Relaxed structures from a DFT study of interstitial N at the intrinsic stacking fault on (111) in Ag (Fm-3m)

They can include metastable forms, forms that only their symmetry keeps from distorting, and reference structures, such as a clean host or a free molecule. Many lattices were held, and may come from another functional. Learned potentials proposed many of the starting structures, and made any amorphous part.

A periodic cell with the fault and a point defect at one site (132 Ag and 1 N atoms), relaxed in r2SCAN:
133
Lattice="8.7106 -5.0291 0 0 10.0582 0 0 0 26.1051" pbc="T T T"
Ag 5.807 -3.352 2.355
Ag 1.452 -0.839 2.355
Ag 4.355 -0.838 2.355
Ag 7.258 -0.838 2.355
Ag 0 1.676 2.351
Ag 2.904 1.676 2.351
Ag 5.807 1.677 2.355
Ag 1.452 4.191 2.351
Ag 4.356 4.191 2.355
Ag 7.259 4.191 2.355
Ag 0 6.705 2.355
Ag 2.904 6.705 2.355
Ag 7.259 -4.191 4.72
Ag 5.804 -1.675 4.723
Ag 1.452 0.838 4.714
Ag 4.355 0.838 4.72
Ag 7.257 0.84 4.723
Ag -0.001 3.353 4.714
Ag 2.904 3.353 4.714
Ag 5.81 3.354 4.723
Ag 1.452 5.868 4.72
Ag 4.357 5.869 4.723
Ag -0.001 8.379 4.723
Ag 2.904 8.379 4.723
Ag 4.355 -2.514 7.099
Ag 7.256 -2.511 7.08
Ag 2.902 -0.004 7.08
Ag 5.803 0.003 7.094
Ag 8.706 0.001 7.08
Ag 1.452 2.515 7.079
Ag 4.358 2.518 7.08
Ag 7.259 2.515 7.099
Ag 2.908 5.03 7.08
Ag 5.811 5.032 7.094
Ag 1.452 7.539 7.094
Ag 0.002 10.054 7.08
Ag 8.706 -3.355 9.437
Ag 7.241 -0.828 9.447
Ag 2.908 1.674 9.437
Ag 1.452 4.196 9.437
Ag 4.373 4.201 9.447
Ag 1.452 9.2 9.447
Ag 5.815 -3.343 9.461
Ag 4.343 -0.836 9.461
Ag 5.799 1.686 9.461
Ag 8.706 1.665 9.461
Ag 7.271 4.193 9.461
Ag 2.908 6.694 9.461
Ag 5.785 -1.671 11.842
Ag 8.61 -1.618 11.758
Ag 1.452 0.722 11.758
Ag 4.362 0.834 11.838
Ag 7.243 0.855 11.842
Ag 8.704 3.331 11.842
Ag 3.004 3.411 11.758
Ag 5.829 3.358 11.842
Ag 1.452 5.875 11.838
Ag 4.371 5.884 11.842
Ag 7.252 5.864 11.838
Ag 2.91 8.36 11.842
N 1.452 2.515 13.04
Ag 4.371 -0.855 14.238
Ag 7.252 -0.834 14.242
Ag 5.829 1.671 14.238
Ag 8.704 1.699 14.238
Ag 4.362 4.195 14.242
Ag 7.243 4.174 14.238
Ag 2.91 6.728 14.238
Ag 5.785 6.7 14.238
Ag 1.452 9.212 14.242
Ag 8.61 -3.411 14.322
Ag 3.004 1.618 14.322
Ag 1.452 4.308 14.322
Ag 2.908 -1.665 16.62
Ag 5.815 -1.686 16.62
Ag 8.706 -1.674 16.643
Ag 1.452 0.833 16.643
Ag 4.373 0.828 16.633
Ag 7.271 0.836 16.62
Ag 5.799 3.343 16.62
Ag 2.908 3.355 16.643
Ag 8.706 3.364 16.62
Ag 1.452 5.888 16.633
Ag 4.343 5.865 16.62
Ag 7.241 5.857 16.633
Ag 4.355 -2.514 18.982
Ag 7.256 -2.518 19
Ag 2.908 0 19
Ag 5.811 -0.002 18.987
Ag 1.452 2.515 19.002
Ag 4.358 2.511 19
Ag 7.259 2.515 18.982
Ag 0.002 5.033 19
Ag 2.902 5.033 19
Ag 5.803 5.027 18.987
Ag 8.706 5.029 19
Ag 1.452 7.549 18.987
Ag 1.452 -0.838 21.361
Ag 4.357 -0.84 21.357
Ag 7.259 -0.838 21.361
Ag -0.001 1.676 21.366
Ag 2.904 1.676 21.366
Ag 5.81 1.676 21.357
Ag 1.452 4.192 21.366
Ag 4.355 4.191 21.361
Ag 7.257 4.189 21.357
Ag -0.001 6.708 21.357
Ag 2.904 6.708 21.357
Ag 5.804 6.705 21.357
Ag 7.258 -4.191 23.726
Ag 2.904 -1.676 23.726
Ag 5.807 -1.677 23.726
Ag 1.452 0.838 23.73
Ag 4.356 0.838 23.726
Ag 7.259 0.838 23.726
Ag 0 3.353 23.73
Ag 2.904 3.353 23.73
Ag 5.807 3.353 23.726
Ag 1.452 5.868 23.726
Ag 4.355 5.867 23.726
Ag 0 8.382 23.726
Ag 4.355 -2.514 26.093
Ag 7.258 -2.514 26.093
Ag 0 0 26.093
Ag 2.904 0 26.093
Ag 5.807 0 26.093
Ag 1.452 2.515 26.093
Ag 4.355 2.515 26.093
Ag 7.259 2.515 26.093
Ag 0 5.029 26.093
Ag 2.904 5.029 26.093
Ag 5.807 5.029 26.093
Ag 1.452 7.544 26.093

A periodic cell with the fault and a point defect at one site (132 Ag and 1 N atoms), relaxed in r2SCAN:
133
Lattice="8.7106 -5.0291 0 0 10.0582 0 0 0 26.1051" pbc="T T T"
Ag 5.805 -3.352 2.359
Ag 1.45 -0.837 2.359
Ag 4.355 -0.84 2.358
Ag 7.26 -0.837 2.358
Ag -0.001 1.676 2.359
Ag 2.904 1.677 2.359
Ag 5.805 1.678 2.358
Ag 1.45 4.192 2.358
Ag 4.355 4.189 2.358
Ag 7.259 4.192 2.359
Ag -0.001 6.704 2.359
Ag 2.904 6.707 2.358
Ag 7.259 -4.191 4.723
Ag 2.903 -1.676 4.723
Ag 5.806 -1.676 4.723
Ag 1.451 0.838 4.723
Ag 4.354 0.839 4.723
Ag 7.259 0.839 4.723
Ag -0.001 3.353 4.723
Ag 2.903 3.353 4.723
Ag 5.807 3.353 4.723
Ag 1.451 5.868 4.723
Ag 4.355 5.868 4.723
Ag -0.001 8.382 4.723
Ag 4.354 -2.514 7.086
Ag 7.257 -2.513 7.09
Ag -0.001 0 7.088
Ag 2.905 0.001 7.09
Ag 5.807 0 7.089
Ag 1.452 2.516 7.09
Ag 4.356 2.515 7.086
Ag 7.258 2.513 7.09
Ag -0.001 5.028 7.086
Ag 2.903 5.029 7.089
Ag 5.805 5.03 7.09
Ag 1.452 7.542 7.09
Ag 5.801 -3.349 9.452
Ag 1.453 -0.839 9.453
Ag 4.358 -0.841 9.456
Ag 7.259 -0.833 9.456
Ag -0.001 1.679 9.453
Ag 2.908 1.68 9.452
Ag 5.802 1.675 9.456
Ag 1.45 4.196 9.456
Ag 4.351 4.188 9.456
Ag 7.256 4.19 9.453
Ag -0.001 6.7 9.452
Ag 2.907 6.704 9.456
Ag 7.253 -4.188 11.807
Ag 2.924 -1.688 11.818
Ag 5.819 -1.678 11.833
Ag 1.456 0.841 11.807
Ag 4.347 0.829 11.833
Ag 7.254 0.85 11.833
Ag 5.786 3.341 11.818
Ag -0.001 3.377 11.818
Ag 2.891 3.351 11.833
Ag 1.455 5.879 11.833
Ag 4.363 5.858 11.833
Ag -0.001 8.377 11.807
Ag 1.559 -0.9 14.125
Ag -0.001 1.801 14.125
Ag 7.15 4.129 14.125
Ag 5.801 -3.349 14.217
Ag 4.38 -0.846 14.222
Ag 7.252 -0.812 14.222
Ag 2.908 1.68 14.217
Ag 5.787 1.659 14.222
Ag 1.457 4.217 14.222
Ag 4.33 4.184 14.222
Ag -0.001 6.699 14.217
Ag 2.922 6.688 14.222
N -0.001 0 15.376
Ag 2.91 -1.68 16.616
Ag 5.794 -1.662 16.617
Ag 4.373 0.843 16.617
Ag 7.253 0.821 16.617
Ag 5.799 3.349 16.616
Ag -0.001 3.361 16.616
Ag 2.916 3.367 16.617
Ag 1.457 5.85 16.617
Ag 4.336 5.872 16.617
Ag 7.167 -4.138 16.689
Ag 1.542 0.891 16.689
Ag -0.001 8.277 16.689
Ag 4.354 -2.514 18.995
Ag 7.254 -2.501 19.007
Ag -0.001 0 19.009
Ag 2.916 -0.003 19.007
Ag 5.807 0 19.002
Ag 1.455 2.528 19.007
Ag 4.355 2.515 18.995
Ag 7.249 2.505 19.007
Ag -0.001 5.029 18.995
Ag 2.903 5.029 19.002
Ag 5.793 5.026 19.007
Ag 1.46 7.534 19.007
Ag 5.805 -3.352 21.37
Ag 1.453 -0.839 21.368
Ag 4.358 -0.841 21.367
Ag 7.259 -0.833 21.367
Ag -0.001 1.679 21.368
Ag 2.904 1.677 21.37
Ag 5.802 1.675 21.367
Ag 1.45 4.196 21.367
Ag 4.351 4.188 21.367
Ag 7.256 4.19 21.368
Ag -0.001 6.704 21.37
Ag 2.907 6.704 21.367
Ag 7.259 -4.191 23.735
Ag 2.904 -1.677 23.733
Ag 5.808 -1.675 23.733
Ag 1.45 0.838 23.735
Ag 4.355 0.837 23.733
Ag 7.257 0.839 23.733
Ag -0.001 3.354 23.733
Ag 2.901 3.354 23.733
Ag 5.806 3.353 23.733
Ag 1.453 5.869 23.733
Ag 4.355 5.866 23.733
Ag -0.001 8.383 23.735
Ag 4.356 -2.515 26.096
Ag 7.259 -2.514 26.1
Ag -0.001 0 26.101
Ag 2.903 0 26.1
Ag 5.807 0 26.1
Ag 1.451 2.515 26.1
Ag 4.354 2.514 26.096
Ag 7.258 2.515 26.1
Ag -0.001 5.031 26.096
Ag 2.903 5.029 26.1
Ag 5.807 5.029 26.1
Ag 1.452 7.544 26.1

A periodic cell with the fault and a point defect at one site (132 Ag and 1 N atoms), relaxed in r2SCAN:
133
Lattice="8.7106 -5.0291 0 0 10.0582 0 0 0 26.1051" pbc="T T T"
Ag 8.709 -3.352 2.355
Ag 1.451 -0.839 2.355
Ag 4.358 -0.84 2.354
Ag 7.259 -0.837 2.358
Ag 2.904 1.677 2.355
Ag 5.808 1.675 2.358
Ag 8.709 1.676 2.358
Ag 1.451 4.194 2.354
Ag 4.354 4.193 2.358
Ag 7.256 4.19 2.354
Ag 2.905 6.705 2.358
Ag 5.806 6.704 2.358
Ag 7.259 -4.192 4.721
Ag 2.904 -1.676 4.721
Ag 5.809 -1.678 4.724
Ag 1.451 0.838 4.72
Ag 4.355 0.837 4.721
Ag 7.258 0.838 4.729
Ag 0 3.353 4.721
Ag 2.902 3.353 4.721
Ag 5.804 3.352 4.724
Ag 8.709 3.353 4.721
Ag 1.451 5.87 4.724
Ag 4.355 5.867 4.729
Ag 4.355 -2.511 7.087
Ag 7.268 -2.52 7.095
Ag 0.002 0.002 7.096
Ag 2.9 0.002 7.096
Ag 5.804 -0.002 7.087
Ag 1.451 2.512 7.096
Ag 4.345 2.509 7.095
Ag 7.258 2.518 7.087
Ag 0.002 5.028 7.087
Ag 2.9 5.028 7.087
Ag 5.809 5.027 7.087
Ag 1.451 7.555 7.095
Ag 5.807 -3.349 9.444
Ag 7.256 -0.84 9.444
Ag 5.806 1.68 9.444
Ag 4.357 4.189 9.444
Ag 0.003 6.705 9.444
Ag 2.9 6.705 9.444
Ag 1.451 -0.825 9.493
Ag 4.353 -0.837 9.457
Ag 0.011 1.67 9.493
Ag 2.892 1.67 9.493
Ag 1.451 4.189 9.457
Ag 7.261 4.192 9.457
Ag 5.805 -1.675 11.827
Ag 8.701 -1.649 11.819
Ag 4.383 0.833 11.819
Ag 7.258 0.838 11.806
Ag 8.691 3.331 11.819
Ag 2.912 3.38 11.819
Ag 5.808 3.354 11.827
Ag 1.451 5.865 11.827
Ag 4.355 5.867 11.806
Ag 7.23 5.862 11.819
Ag 2.922 8.36 11.819
Ag 1.451 0.838 11.912
Ag 8.368 -3.155 14.224
Ag 4.31 -0.812 14.23
Ag 7.141 -0.765 14.23
N 1.451 0.838 14.222
Ag 8.705 1.538 14.23
Ag 5.929 1.742 14.23
Ag 3.246 1.874 14.224
Ag 1.451 4.139 14.23
Ag 7.304 4.217 14.23
Ag 4.472 4.265 14.23
Ag 2.908 6.567 14.23
Ag 5.684 6.771 14.23
Ag 1.451 8.825 14.224
Ag 1.451 0.838 16.538
Ag 5.795 -1.669 16.628
Ag 8.696 -1.656 16.636
Ag 4.379 0.841 16.636
Ag 7.258 0.838 16.647
Ag 8.7 3.33 16.636
Ag 2.918 3.373 16.636
Ag 5.818 3.36 16.628
Ag 1.451 5.854 16.628
Ag 4.355 5.867 16.647
Ag 7.234 5.87 16.636
Ag 2.913 8.359 16.636
Ag 4.355 -2.512 19.003
Ag 7.257 -2.513 18.998
Ag 0.011 0.007 18.964
Ag 2.891 0.007 18.964
Ag 5.805 -0.001 19.003
Ag 1.451 2.501 18.964
Ag 4.357 2.516 18.998
Ag 7.258 2.517 19.003
Ag 0.001 5.028 19.003
Ag 2.901 5.028 19.003
Ag 5.808 5.028 19.003
Ag 1.451 7.542 18.998
Ag 5.808 -3.351 21.363
Ag 1.451 -0.834 21.359
Ag 4.347 -0.833 21.356
Ag 7.258 -0.84 21.363
Ag 0.003 1.675 21.359
Ag 2.9 1.675 21.359
Ag 5.805 1.678 21.363
Ag 1.451 4.182 21.356
Ag 4.355 4.189 21.363
Ag 7.267 4.196 21.356
Ag 0.001 6.706 21.363
Ag 2.901 6.706 21.363
Ag 7.258 -4.19 23.73
Ag 5.805 -1.675 23.726
Ag 8.709 -1.676 23.73
Ag 1.451 0.838 23.735
Ag 4.355 0.84 23.73
Ag 7.258 0.838 23.724
Ag 2.904 3.353 23.73
Ag 5.808 3.354 23.726
Ag 1.451 5.866 23.726
Ag 4.355 5.867 23.724
Ag 0 8.381 23.73
Ag 2.902 8.381 23.73
Ag 7.257 -2.513 26.098
Ag 2.905 -0.001 26.097
Ag 5.809 0.001 26.093
Ag 8.709 0.002 26.093
Ag 1.451 2.517 26.097
Ag 4.356 2.516 26.098
Ag 7.258 2.513 26.093
Ag 2.905 5.031 26.093
Ag 5.805 5.03 26.093
Ag 8.708 5.028 26.097
Ag 1.451 7.542 26.098
Ag 4.355 7.542 26.093

A periodic cell with the fault and a point defect at one site (132 Ag and 1 N atoms), relaxed in r2SCAN:
133
Lattice="8.7106 -5.0291 0 0 10.0582 0 0 0 26.1051" pbc="T T T"
Ag 4.356 -2.513 -0.001
Ag 7.259 -2.516 -0.001
Ag 2.903 0.001 0.002
Ag 5.808 0 -0.001
Ag 1.452 2.515 0.002
Ag 4.354 2.515 0.002
Ag 7.258 2.513 -0.001
Ag 0.001 5.03 -0.001
Ag 2.903 5.031 -0.001
Ag 5.804 5.03 -0.001
Ag 8.709 5.029 -0.001
Ag 1.449 7.545 -0.001
Ag 5.806 -3.352 2.365
Ag 1.451 -0.837 2.365
Ag 4.355 -0.837 2.365
Ag 7.259 -0.839 2.361
Ag -0.001 1.676 2.365
Ag 2.903 1.677 2.367
Ag 5.806 1.676 2.365
Ag 1.452 4.192 2.365
Ag 4.354 4.192 2.365
Ag 7.257 4.191 2.361
Ag -0.001 6.706 2.365
Ag 2.903 6.707 2.361
Ag 2.903 -1.676 4.729
Ag 5.808 -1.675 4.728
Ag 8.71 -1.676 4.729
Ag 1.452 0.839 4.73
Ag 4.354 0.839 4.73
Ag 7.258 0.837 4.728
Ag 2.903 3.353 4.73
Ag 5.807 3.353 4.729
Ag 8.709 3.354 4.728
Ag 1.452 5.869 4.728
Ag 4.353 5.869 4.728
Ag 7.258 5.866 4.728
Ag 8.71 -5.029 7.095
Ag 4.355 -2.513 7.093
Ag 7.259 -2.515 7.093
Ag 2.903 0.001 7.095
Ag 5.807 0 7.095
Ag 1.452 2.515 7.095
Ag 4.354 2.515 7.095
Ag 7.257 2.514 7.093
Ag 0.001 5.029 7.093
Ag 2.903 5.03 7.095
Ag 5.805 5.029 7.093
Ag 1.451 7.545 7.093
Ag 5.806 -3.352 9.456
Ag 8.71 -3.353 9.462
Ag 1.45 -0.838 9.462
Ag 4.355 -0.838 9.462
Ag 7.26 -0.839 9.455
Ag 2.903 1.677 9.462
Ag 5.807 1.676 9.462
Ag 1.451 4.192 9.462
Ag 4.354 4.192 9.462
Ag 7.257 4.19 9.455
Ag -0.001 6.706 9.456
Ag 2.903 6.708 9.455
Ag 2.903 -1.677 11.829
Ag 5.812 -1.677 11.825
Ag 8.709 -1.676 11.829
Ag 1.45 0.838 11.834
Ag 4.356 0.838 11.834
Ag 7.262 0.834 11.825
Ag 2.903 3.355 11.834
Ag 5.807 3.353 11.829
Ag 8.705 3.352 11.825
Ag 1.453 5.873 11.825
Ag 4.353 5.873 11.825
Ag 7.255 5.864 11.825
Ag 5.806 -3.352 14.2
Ag 8.695 -3.348 14.196
Ag 4.359 -0.853 14.196
Ag 7.258 -0.838 14.21
Ag 2.903 1.677 14.2
Ag 5.822 1.681 14.196
Ag 1.44 4.202 14.196
Ag 4.366 4.202 14.196
Ag 7.258 4.191 14.21
Ag -0.001 6.706 14.2
Ag 2.903 6.706 14.21
Ag 1.447 9.205 14.196
Ag 1.347 0.779 16.514
Ag 4.458 0.779 16.514
Ag 2.903 3.473 16.514
Ag 5.824 -1.693 16.592
Ag 8.705 -1.673 16.592
Ag 7.281 0.832 16.592
Ag 8.693 3.336 16.592
Ag 5.811 3.356 16.592
Ag 1.445 5.891 16.592
Ag 4.361 5.891 16.592
Ag 7.235 5.861 16.592
Ag 2.903 8.377 16.592
N 2.903 1.677 17.783
Ag 7.239 -2.511 18.986
Ag 5.815 -0.005 18.99
Ag 8.698 0.015 18.986
Ag 7.277 2.518 18.986
Ag 2.903 5.04 18.99
Ag 5.819 5.044 18.986
Ag 8.701 5.024 18.99
Ag 1.444 7.526 18.986
Ag 4.361 7.526 18.986
Ag 2.903 -0.111 19.071
Ag 1.355 2.57 19.071
Ag 4.451 2.57 19.071
Ag 5.806 -3.352 21.372
Ag 8.695 -3.356 21.383
Ag 4.366 -0.849 21.383
Ag 7.259 -0.838 21.366
Ag 2.903 1.677 21.388
Ag 5.821 1.673 21.383
Ag 1.447 4.206 21.383
Ag 4.359 4.206 21.383
Ag 7.257 4.191 21.366
Ag -0.001 6.706 21.372
Ag 2.903 6.707 21.366
Ag 1.44 9.209 21.383
Ag 5.812 -1.678 23.739
Ag 8.709 -1.675 23.743
Ag 1.448 0.837 23.743
Ag 4.357 0.837 23.743
Ag 7.263 0.835 23.739
Ag 2.903 3.356 23.743
Ag 5.807 3.354 23.743
Ag 8.705 3.351 23.739
Ag 1.452 5.873 23.739
Ag 4.354 5.873 23.739
Ag 7.254 5.864 23.739
Ag 2.903 8.381 23.743

A periodic cell with the fault and a point defect at one site (132 Ag and 1 N atoms), relaxed in r2SCAN:
133
Lattice="8.7106 -5.0291 0 0 10.0582 0 0 0 26.1051" pbc="T T T"
N 1.452 0.838 1.178
Ag 4.36 -0.841 2.375
Ag 7.243 -0.822 2.375
Ag 5.83 1.683 2.375
Ag 8.705 1.654 2.375
Ag 1.452 4.196 2.375
Ag 4.372 4.207 2.375
Ag 7.255 4.188 2.375
Ag 2.91 6.683 2.375
Ag 5.785 6.712 2.375
Ag 8.611 -3.295 2.46
Ag 3.004 1.734 2.46
Ag 1.452 9.105 2.46
Ag 5.807 -1.676 4.753
Ag 8.707 -1.661 4.772
Ag 1.452 0.838 4.773
Ag 4.372 0.834 4.772
Ag 7.259 0.838 4.763
Ag 8.7 3.341 4.772
Ag 2.909 3.368 4.772
Ag 5.809 3.353 4.753
Ag 1.452 5.866 4.753
Ag 4.356 5.867 4.763
Ag 7.244 5.863 4.772
Ag 2.915 8.37 4.772
Ag 4.361 -2.517 7.128
Ag 7.257 -2.513 7.131
Ag 2.906 -0.001 7.13
Ag 5.812 -0.004 7.128
Ag 1.452 2.517 7.13
Ag 4.358 2.516 7.131
Ag 7.254 2.512 7.128
Ag 0.001 5.035 7.128
Ag 2.903 5.035 7.128
Ag 5.803 5.025 7.128
Ag 8.709 5.028 7.13
Ag 1.452 7.542 7.131
Ag 1.452 -0.837 9.496
Ag 4.357 -0.839 9.492
Ag 7.262 -0.837 9.493
Ag 0.002 1.676 9.496
Ag 2.903 1.676 9.496
Ag 5.807 1.674 9.493
Ag 8.709 1.678 9.493
Ag 1.452 4.192 9.492
Ag 4.353 4.192 9.493
Ag 7.258 4.19 9.492
Ag 2.906 6.707 9.493
Ag 5.808 6.703 9.493
Ag 7.259 -4.192 11.861
Ag 2.905 -1.676 11.861
Ag 5.809 -1.677 11.857
Ag 1.452 0.838 11.864
Ag 4.356 0.837 11.861
Ag 7.259 0.838 11.862
Ag 0.001 3.354 11.861
Ag 2.903 3.354 11.861
Ag 5.806 3.352 11.857
Ag 1.452 5.869 11.857
Ag 4.356 5.867 11.862
Ag -0.001 8.382 11.861
Ag 5.807 -3.35 14.232
Ag 1.452 -0.838 14.231
Ag 4.356 -0.839 14.232
Ag 7.257 -0.839 14.232
Ag 0 1.676 14.231
Ag 2.904 1.676 14.231
Ag 5.808 1.679 14.232
Ag 1.452 4.192 14.232
Ag 4.358 4.19 14.232
Ag 7.259 4.191 14.232
Ag 0.003 6.704 14.232
Ag 2.902 6.704 14.232
Ag 7.259 -4.19 16.598
Ag 5.806 -1.675 16.605
Ag 1.452 0.838 16.597
Ag 4.356 0.839 16.598
Ag 7.259 0.838 16.598
Ag -0.001 3.352 16.598
Ag 2.905 3.352 16.598
Ag 5.809 3.354 16.605
Ag 1.452 5.865 16.605
Ag 4.356 5.867 16.598
Ag 0.001 8.381 16.598
Ag 2.903 8.381 16.598
Ag 7.258 -2.514 18.967
Ag 0.001 0.001 18.962
Ag 2.903 0.001 18.962
Ag 5.807 0.003 18.965
Ag 8.709 -0.002 18.965
Ag 1.452 2.514 18.962
Ag 4.357 2.515 18.967
Ag 7.262 2.514 18.965
Ag 2.906 5.027 18.965
Ag 5.808 5.032 18.965
Ag 1.452 7.542 18.967
Ag 4.353 7.543 18.965
Ag 8.708 -3.351 21.328
Ag 5.803 -3.349 21.332
Ag 4.358 -0.839 21.328
Ag 7.253 -0.836 21.332
Ag 2.907 1.678 21.328
Ag 5.812 1.68 21.332
Ag 1.452 4.193 21.328
Ag 4.362 4.193 21.332
Ag 7.258 4.19 21.328
Ag 0.001 6.699 21.332
Ag 2.903 6.699 21.332
Ag 1.452 9.217 21.328
Ag 5.808 -1.677 23.707
Ag 8.7 -1.665 23.688
Ag 1.452 0.838 23.684
Ag 4.371 0.842 23.688
Ag 7.259 0.838 23.697
Ag 8.707 3.338 23.688
Ag 2.915 3.364 23.688
Ag 5.807 3.352 23.707
Ag 1.452 5.868 23.707
Ag 4.356 5.867 23.697
Ag 7.244 5.871 23.688
Ag 2.908 8.367 23.688
Ag 3.002 -0.056 25.999
Ag 1.452 2.628 25.999
Ag 8.613 4.973 25.999
Ag 7.253 -2.511 26.085
Ag 5.828 -0.005 26.084
Ag 8.705 0.02 26.084
Ag 4.362 2.518 26.085
Ag 7.245 2.499 26.084
Ag 2.91 5.049 26.084
Ag 5.787 5.024 26.084
Ag 1.452 7.536 26.085
Ag 4.37 7.529 26.084

A periodic cell with the fault and a point defect at one site (132 Ag and 1 N atoms), relaxed in r2SCAN:
133
Lattice="8.7106 -5.0291 0 0 10.0582 0 0 0 26.1051" pbc="T T T"
N 2.904 1.676 0.649
Ag 5.808 -3.353 2.374
Ag 8.699 -3.345 2.383
Ag 4.356 -0.852 2.383
Ag 7.246 -0.831 2.368
Ag 5.82 1.684 2.383
Ag 1.44 4.198 2.383
Ag 4.368 4.198 2.383
Ag 7.272 4.198 2.368
Ag 0 6.706 2.374
Ag 2.904 6.691 2.368
Ag 1.452 9.206 2.383
Ag 2.904 1.676 2.712
Ag 5.817 -1.681 4.748
Ag 7.268 0.832 4.748
Ag 8.701 3.348 4.748
Ag 1.453 5.878 4.748
Ag 4.355 5.878 4.748
Ag 7.25 5.861 4.748
Ag 2.904 -1.667 4.75
Ag 1.413 0.816 4.843
Ag 4.395 0.816 4.843
Ag 0.008 3.348 4.75
Ag 5.8 3.348 4.75
Ag 2.904 3.398 4.843
Ag 4.359 -2.508 7.116
Ag 7.264 -2.521 7.116
Ag 5.828 -0.012 7.147
Ag 7.255 2.509 7.116
Ag 0.008 5.028 7.116
Ag 5.8 5.028 7.116
Ag 8.69 5.017 7.147
Ag 2.904 5.053 7.147
Ag 1.449 7.55 7.116
Ag 2.904 -0.007 7.162
Ag 1.446 2.518 7.162
Ag 4.362 2.518 7.162
Ag 5.808 -3.353 9.483
Ag 8.706 -3.357 9.5
Ag 4.362 -0.841 9.5
Ag 7.27 -0.844 9.496
Ag 2.904 1.676 9.511
Ag 5.813 1.672 9.5
Ag 1.453 4.198 9.5
Ag 4.355 4.198 9.5
Ag 7.249 4.185 9.496
Ag 0 6.706 9.483
Ag 2.904 6.718 9.496
Ag 1.446 9.218 9.5
Ag 2.904 -1.673 11.864
Ag 5.81 -1.679 11.86
Ag 1.449 0.837 11.867
Ag 4.359 0.837 11.867
Ag 7.263 0.838 11.86
Ag 0.003 3.351 11.864
Ag 2.904 3.356 11.867
Ag 5.805 3.351 11.864
Ag 8.709 3.35 11.86
Ag 1.451 5.871 11.86
Ag 4.357 5.871 11.86
Ag 7.256 5.867 11.86
Ag 5.808 -3.353 14.236
Ag 8.708 -3.352 14.233
Ag 4.357 -0.841 14.233
Ag 7.259 -0.838 14.231
Ag 2.904 1.676 14.227
Ag 5.81 1.677 14.233
Ag 1.45 4.193 14.233
Ag 4.358 4.193 14.233
Ag 7.26 4.191 14.231
Ag 0 6.706 14.236
Ag 2.904 6.705 14.231
Ag 1.451 9.217 14.233
Ag 7.26 -4.191 16.602
Ag 5.807 -1.676 16.602
Ag 8.71 -1.675 16.6
Ag 1.453 0.839 16.591
Ag 4.355 0.839 16.591
Ag 7.259 0.838 16.602
Ag 2.904 3.351 16.591
Ag 5.809 3.354 16.6
Ag 1.453 5.867 16.602
Ag 4.355 5.867 16.602
Ag 0.001 8.383 16.602
Ag 2.904 8.38 16.6
Ag 4.357 -2.515 18.965
Ag 7.258 -2.515 18.965
Ag 0.005 0.003 18.958
Ag 2.904 0.001 18.955
Ag 5.803 0.003 18.958
Ag 1.453 2.514 18.955
Ag 4.355 2.514 18.955
Ag 7.261 2.514 18.965
Ag 0 5.031 18.965
Ag 2.904 5.024 18.958
Ag 5.807 5.031 18.965
Ag 1.451 7.543 18.965
Ag 5.808 -3.353 21.34
Ag 1.456 -0.842 21.319
Ag 4.352 -0.842 21.319
Ag 7.242 -0.828 21.319
Ag -0.001 1.682 21.319
Ag 2.904 1.676 21.322
Ag 5.809 1.682 21.319
Ag 1.447 4.189 21.319
Ag 4.361 4.189 21.319
Ag 7.276 4.201 21.319
Ag 0 6.706 21.34
Ag 2.904 6.686 21.319
Ag 8.659 -1.646 23.648
Ag 5.86 3.383 23.648
Ag 2.904 8.321 23.648
Ag 7.277 -4.169 23.701
Ag 5.78 -1.672 23.701
Ag 1.449 0.837 23.674
Ag 4.359 0.837 23.674
Ag 7.242 0.86 23.701
Ag 2.904 3.356 23.674
Ag 1.442 5.842 23.701
Ag 4.366 5.842 23.701
Ag 0.028 8.386 23.701
Ag 2.904 -0.249 25.975
Ag 1.236 2.639 25.975
Ag 4.572 2.639 25.975
Ag 7.197 -2.485 26.085
Ag 0.018 0.01 26.081
Ag 5.79 0.01 26.081
Ag 8.655 0.039 26.085
Ag 7.321 2.544 26.085
Ag 2.904 5.009 26.081
Ag 5.864 5.068 26.085
Ag 1.446 7.475 26.085
Ag 4.362 7.475 26.085
